Relaxed surfaces of TiAl2B6 (P6/mmm)

Miller indices refer to the conventional cell with roughly a = 3.0 Å, c = 9.8 Å. A slab's termination, or an adsorbate's site, needn't be the most stable one. Unless it was free, the lattice is the bulk crystal's, which may come from another functional.

A (0001) slab (8 Al, 24 B and 4 Ti atoms), relaxed in r2SCAN with the first 22 atoms held:
36
Lattice="2.9874 0 0 0 5.1744 0 0 0 34.4323" pbc="T T F"
B 1.494 0.862 12.309
B 0 1.725 12.309
B 0 3.45 12.309
B 1.494 4.312 12.309
Al 0 0 13.91
Al 1.494 2.587 13.91
B 1.494 0.862 15.563
B 0 1.725 15.563
B 0 3.45 15.563
B 1.494 4.312 15.563
Al 0 0 17.216
Al 1.494 2.587 17.216
B 1.494 0.862 18.817
B 0 1.725 18.817
B 0 3.45 18.817
B 1.494 4.312 18.817
Ti 0 0 20.496
Ti 1.494 2.587 20.496
B 1.494 0.862 22.176
B 0 1.725 22.176
B 0 3.45 22.176
B 1.494 4.312 22.176
Al 0 0 7.554
B 0 1.72 9.014
B 0 3.454 9.014
B 1.494 0.865 9.076
B 1.494 4.309 9.076
Ti 0 0 10.645
Ti 1.494 2.587 10.569
Al 1.494 2.587 23.806
Al 0 0 23.884
B 1.494 0.864 25.414
B 0 1.714 25.365
B 0 3.46 25.365
B 1.494 4.31 25.414
Al 1.494 2.587 26.938

A (0001) slab (4 Al, 12 B and 2 Ti atoms), relaxed in r2SCAN with the first 9 atoms held:
18
Lattice="2.9874 0 0 -1.4937 2.5872 0 0 0 32.7791" pbc="T T F"
Ti 0 0 12.283
B 1.494 0.862 13.963
B 0 1.725 13.963
Al 0 0 15.563
B 1.494 0.862 17.216
B 0 1.725 17.216
Al 0 0 18.869
B 1.494 0.862 20.47
B 0 1.725 20.47
B 1.494 0.862 7.418
B 0 1.725 7.418
Al 0 0 8.9
B 1.494 0.862 10.636
B 0 1.725 10.636
Ti 0 0 22.149
B 1.494 0.862 23.802
B 0 1.725 23.802
Al 0 0 25.476
